Relaxed point defects in Sc11V8C19 (R3m)

Each is one defect in a periodic cell, named by the atoms that it adds and removes. Nearby atoms may have rearranged, and its site needn't be the most stable one. Unless it was free, the lattice is the bulk crystal's, which may come from another functional.

One interstitial H atom (C19HSc11V8), relaxed in r2SCAN with the lattice free:
39
Lattice="3.2794 5.6633 0.024 0 -11.3266 -0.0479 0 26.3792 -11.7959" pbc="T T T"
H 0.003 19.73 -11.358
Sc 0.003 13.096 -10.648
Sc 1.665 16.056 -10.584
Sc 1.62 21.719 -10.56
C 0.003 11.294 -9.046
C 1.618 14.146 -8.956
C 0.003 16.92 -8.942
C 1.667 19.809 -8.932
V 0.003 9.384 -8.271
V 1.663 12.25 -8.276
V 1.622 17.913 -8.253
V 0.003 15.061 -8.203
C 0.003 11.296 -7.472
C 0.003 5.636 -7.421
C 1.633 8.451 -7.405
C 1.652 14.114 -7.381
Sc 0.003 7.507 -5.98
Sc 1.641 10.34 -5.961
Sc 0.003 13.17 -5.949
Sc 1.644 16.003 -5.937
C 0.003 3.722 -4.493
C 1.646 6.558 -4.496
C 0.003 9.394 -4.482
C 1.64 12.221 -4.472
V 0.003 -0.048 -3.688
V 1.647 2.778 -3.709
V 0.003 5.613 -3.712
V 1.638 8.441 -3.685
C 0.003 -1.945 -2.954
C 1.65 0.89 -2.942
C 0.003 3.723 -2.912
C 1.635 6.553 -2.918
Sc 0.003 -3.875 -1.351
Sc 1.686 -1.053 -1.347
Sc 0.003 1.93 -1.302
Sc 1.6 4.611 -1.323
C 0.003 -5.664 -0.082
C 1.572 -2.902 -0.124
C 1.714 2.761 -0.1
